Relaxed structures from a DFT study of InAs (F-43m); in tension along [110]

They can include metastable forms, forms that only their symmetry keeps from distorting, and reference structures, such as a clean host or a free molecule. Many lattices were held, and may come from another functional.

The crystal (InAs), relaxed in r2SCAN with its tensile strain held at 1% and its other strains free:
{"group": "Imm2", "cell": {"a": 4.318, "b": 4.364, "c": 6.08}, "sites": [["As", "2a", 0, 0, 0.7509], ["In", "2b", 0, 0.5, 0.9991]]}

The crystal (InAs), relaxed in r2SCAN with its tensile strain held at 2.5% and its other strains free:
{"group": "Imm2", "cell": {"a": 4.319, "b": 4.428, "c": 6.026}, "sites": [["As", "2b", 0, 0.5, 0.752], ["In", "2a", 0, 0, 0.998]]}

The crystal (InAs), relaxed in r2SCAN with its tensile strain held at 5% and its other strains free:
{"group": "Imm2", "cell": {"a": 4.321, "b": 4.536, "c": 5.937}, "sites": [["As", "2b", 0, 0.5, 0.7539], ["In", "2a", 0, 0, 0.9961]]}

The crystal (InAs), relaxed in r2SCAN with its tensile strain held at 7.5% and its other strains free:
{"group": "Imm2", "cell": {"a": 4.325, "b": 4.644, "c": 5.844}, "sites": [["As", "2b", 0, 0.5, 0.7557], ["In", "2a", 0, 0, 0.9943]]}

The crystal (InAs), relaxed in r2SCAN with its tensile strain held at 10% and its other strains free:
{"group": "Imm2", "cell": {"a": 4.328, "b": 4.752, "c": 5.749}, "sites": [["As", "2b", 0, 0.5, 0.7575], ["In", "2a", 0, 0, 0.9925]]}

The crystal (InAs), relaxed in r2SCAN with its tensile strain held at 12.5% and its other strains free:
{"group": "Imm2", "cell": {"a": 4.332, "b": 4.86, "c": 5.647}, "sites": [["As", "2b", 0, 0.5, 0.7594], ["In", "2a", 0, 0, 0.9906]]}

The crystal (InAs), relaxed in r2SCAN with its tensile strain held at 15% and its other strains free:
{"group": "Imm2", "cell": {"a": 4.338, "b": 4.968, "c": 5.539}, "sites": [["As", "2b", 0, 0.5, 0.7613], ["In", "2a", 0, 0, 0.9887]]}

The crystal (InAs), relaxed in r2SCAN with its tensile strain held at 17.5% and its other strains free:
{"group": "Imm2", "cell": {"a": 4.344, "b": 5.076, "c": 5.425}, "sites": [["As", "2b", 0, 0.5, 0.7634], ["In", "2a", 0, 0, 0.9866]]}

The crystal (InAs), relaxed in r2SCAN with its tensile strain held at 20% and its other strains free:
{"group": "Imm2", "cell": {"a": 4.352, "b": 5.185, "c": 5.302}, "sites": [["As", "2b", 0, 0.5, 0.7657], ["In", "2a", 0, 0, 0.9843]]}

The crystal (InAs), relaxed in r2SCAN with its tensile strain held at 25% and its other strains free:
{"group": "Imm2", "cell": {"a": 4.356, "b": 5.401, "c": 4.994}, "sites": [["As", "2b", 0, 0.5, 0.7734], ["In", "2a", 0, 0, 0.9766]]}

The crystal (InAs), relaxed in r2SCAN with its tensile strain held at 27.5% and its other strains free:
{"group": "Imm2", "cell": {"a": 4.343, "b": 5.509, "c": 4.754}, "sites": [["As", "2b", 0, 0.5, 0.7823], ["In", "2a", 0, 0, 0.9677]]}

The crystal (InAs), relaxed in r2SCAN with its tensile strain held at 22.5% and its other strains free:
{"group": "Imm2", "cell": {"a": 4.355, "b": 5.293, "c": 5.164}, "sites": [["As", "2b", 0, 0.5, 0.769], ["In", "2a", 0, 0, 0.981]]}

The crystal (InAs), relaxed in PBEsol with its tensile strain held at 1% and its other strains free:
{"group": "Imm2", "cell": {"a": 4.302, "b": 4.347, "c": 6.055}, "sites": [["As", "2a", 0, 0, 0.7509], ["In", "2b", 0, 0.5, 0.9991]]}

The crystal (InAs), relaxed in PBEsol with its tensile strain held at 2.5% and its other strains free:
{"group": "Imm2", "cell": {"a": 4.303, "b": 4.411, "c": 6.001}, "sites": [["As", "2b", 0, 0.5, 0.7521], ["In", "2a", 0, 0, 0.9979]]}

The crystal (InAs), relaxed in PBEsol with its tensile strain held at 5% and its other strains free:
{"group": "Imm2", "cell": {"a": 4.305, "b": 4.519, "c": 5.911}, "sites": [["As", "2b", 0, 0.5, 0.7541], ["In", "2a", 0, 0, 0.9959]]}

The crystal (InAs), relaxed in PBEsol with its tensile strain held at 7.5% and its other strains free:
{"group": "Imm2", "cell": {"a": 4.308, "b": 4.627, "c": 5.815}, "sites": [["As", "2b", 0, 0.5, 0.756], ["In", "2a", 0, 0, 0.994]]}

The crystal (InAs), relaxed in PBEsol with its tensile strain held at 10% and its other strains free:
{"group": "Imm2", "cell": {"a": 4.312, "b": 4.734, "c": 5.716}, "sites": [["As", "2b", 0, 0.5, 0.7579], ["In", "2a", 0, 0, 0.9921]]}

The crystal (InAs), relaxed in PBEsol with its tensile strain held at 12.5% and its other strains free:
{"group": "Imm2", "cell": {"a": 4.317, "b": 4.842, "c": 5.608}, "sites": [["As", "2b", 0, 0.5, 0.76], ["In", "2a", 0, 0, 0.99]]}

The crystal (InAs), relaxed in PBEsol with its tensile strain held at 15% and its other strains free:
{"group": "Imm2", "cell": {"a": 4.324, "b": 4.949, "c": 5.487}, "sites": [["As", "2b", 0, 0.5, 0.7623], ["In", "2a", 0, 0, 0.9877]]}

The crystal (InAs), relaxed in PBEsol with its tensile strain held at 17.5% and its other strains free:
{"group": "Imm2", "cell": {"a": 4.334, "b": 5.057, "c": 5.356}, "sites": [["As", "2b", 0, 0.5, 0.7648], ["In", "2a", 0, 0, 0.9852]]}

The crystal (InAs), relaxed in PBEsol with its tensile strain held at 20% and its other strains free:
{"group": "Imm2", "cell": {"a": 4.342, "b": 5.165, "c": 5.174}, "sites": [["As", "2b", 0, 0.5, 0.7689], ["In", "2a", 0, 0, 0.9811]]}

The crystal (InAs), relaxed in PBEsol with its tensile strain held at 22.5% and its other strains free:
{"group": "Imm2", "cell": {"a": 4.339, "b": 5.272, "c": 4.9}, "sites": [["As", "2b", 0, 0.5, 0.7774], ["In", "2a", 0, 0, 0.9726]]}

The crystal (InAs), relaxed in PBEsol with its tensile strain held at 21.25% and its other strains free:
{"group": "Imm2", "cell": {"a": 4.347, "b": 5.218, "c": 5.055}, "sites": [["As", "2b", 0, 0.5, 0.7718], ["In", "2a", 0, 0, 0.9782]]}

The crystal (InAs), relaxed in PBEsol with its tensile strain held at 18.89% and its other strains free:
{"group": "Imm2", "cell": {"a": 4.339, "b": 5.117, "c": 5.257}, "sites": [["As", "2b", 0, 0.5, 0.767], ["In", "2a", 0, 0, 0.983]]}

The crystal (InAs), relaxed in RPBE with its tensile strain held at 1% and its other strains free:
{"group": "Imm2", "cell": {"a": 4.421, "b": 4.467, "c": 6.226}, "sites": [["As", "2b", 0, 0.5, 0.7508], ["In", "2a", 0, 0, 0.9992]]}

The crystal (InAs), relaxed in RPBE with its tensile strain held at 2.5% and its other strains free:
{"group": "Imm2", "cell": {"a": 4.422, "b": 4.534, "c": 6.177}, "sites": [["As", "2a", 0, 0, 0.7518], ["In", "2b", 0, 0.5, 0.9982]]}

The crystal (InAs), relaxed in RPBE with its tensile strain held at 5% and its other strains free:
{"group": "Imm2", "cell": {"a": 4.423, "b": 4.644, "c": 6.097}, "sites": [["As", "2b", 0, 0.5, 0.7534], ["In", "2a", 0, 0, 0.9966]]}

The crystal (InAs), relaxed in RPBE with its tensile strain held at 7.5% and its other strains free:
{"group": "Imm2", "cell": {"a": 4.425, "b": 4.755, "c": 6.014}, "sites": [["As", "2a", 0, 0, 0.755], ["In", "2b", 0, 0.5, 0.995]]}

The crystal (InAs), relaxed in RPBE with its tensile strain held at 10% and its other strains free:
{"group": "Imm2", "cell": {"a": 4.426, "b": 4.865, "c": 5.934}, "sites": [["As", "2b", 0, 0.5, 0.7565], ["In", "2a", 0, 0, 0.9935]]}

The crystal (InAs), relaxed in RPBE with its tensile strain held at 12.5% and its other strains free:
{"group": "Imm2", "cell": {"a": 4.43, "b": 4.976, "c": 5.847}, "sites": [["As", "2a", 0, 0, 0.7579], ["In", "2b", 0, 0.5, 0.9921]]}

The crystal (InAs), relaxed in RPBE with its tensile strain held at 15% and its other strains free:
{"group": "Imm2", "cell": {"a": 4.434, "b": 5.086, "c": 5.758}, "sites": [["As", "2b", 0, 0.5, 0.7594], ["In", "2a", 0, 0, 0.9906]]}

The crystal (InAs), relaxed in RPBE with its tensile strain held at 17.5% and its other strains free:
{"group": "Imm2", "cell": {"a": 4.438, "b": 5.197, "c": 5.662}, "sites": [["As", "2b", 0, 0.5, 0.761], ["In", "2a", 0, 0, 0.989]]}

The crystal (InAs), relaxed in RPBE with its tensile strain held at 20% and its other strains free:
{"group": "Imm2", "cell": {"a": 4.442, "b": 5.308, "c": 5.559}, "sites": [["As", "2b", 0, 0.5, 0.7627], ["In", "2a", 0, 0, 0.9873]]}

The crystal (InAs), relaxed in RPBE with its tensile strain held at 22.5% and its other strains free:
{"group": "Imm2", "cell": {"a": 4.447, "b": 5.418, "c": 5.455}, "sites": [["As", "2b", 0, 0.5, 0.7645], ["In", "2a", 0, 0, 0.9855]]}

The crystal (InAs), relaxed in RPBE with its tensile strain held at 25% and its other strains free:
{"group": "Imm2", "cell": {"a": 4.451, "b": 5.529, "c": 5.338}, "sites": [["As", "2b", 0, 0.5, 0.7667], ["In", "2a", 0, 0, 0.9833]]}

The crystal (InAs), relaxed in RPBE with its tensile strain held at 30% and its other strains free:
{"group": "Imm2", "cell": {"a": 4.442, "b": 5.75, "c": 4.945}, "sites": [["As", "2b", 0, 0.5, 0.778], ["In", "2a", 0, 0, 0.972]]}

The crystal (InAs), relaxed in RPBE with its tensile strain held at 27.5% and its other strains free:
{"group": "Imm2", "cell": {"a": 4.449, "b": 5.639, "c": 5.184}, "sites": [["As", "2b", 0, 0.5, 0.7706], ["In", "2a", 0, 0, 0.9794]]}

The crystal (InAs), relaxed in RPBE with its tensile strain held at 29.37% and its other strains free:
{"group": "Imm2", "cell": {"a": 4.44, "b": 5.722, "c": 5.023}, "sites": [["As", "2b", 0, 0.5, 0.7758], ["In", "2a", 0, 0, 0.9742]]}

The crystal (InAs), relaxed in RPBE with its tensile strain held at 28.75% and its other strains free:
{"group": "Imm2", "cell": {"a": 4.449, "b": 5.695, "c": 5.103}, "sites": [["As", "2b", 0, 0.5, 0.7727], ["In", "2a", 0, 0, 0.9773]]}

The crystal (InAs), relaxed in RPBE with its tensile strain held at 28.23% and its other strains free:
{"group": "Imm2", "cell": {"a": 4.45, "b": 5.672, "c": 5.141}, "sites": [["As", "2b", 0, 0.5, 0.7717], ["In", "2a", 0, 0, 0.9783]]}
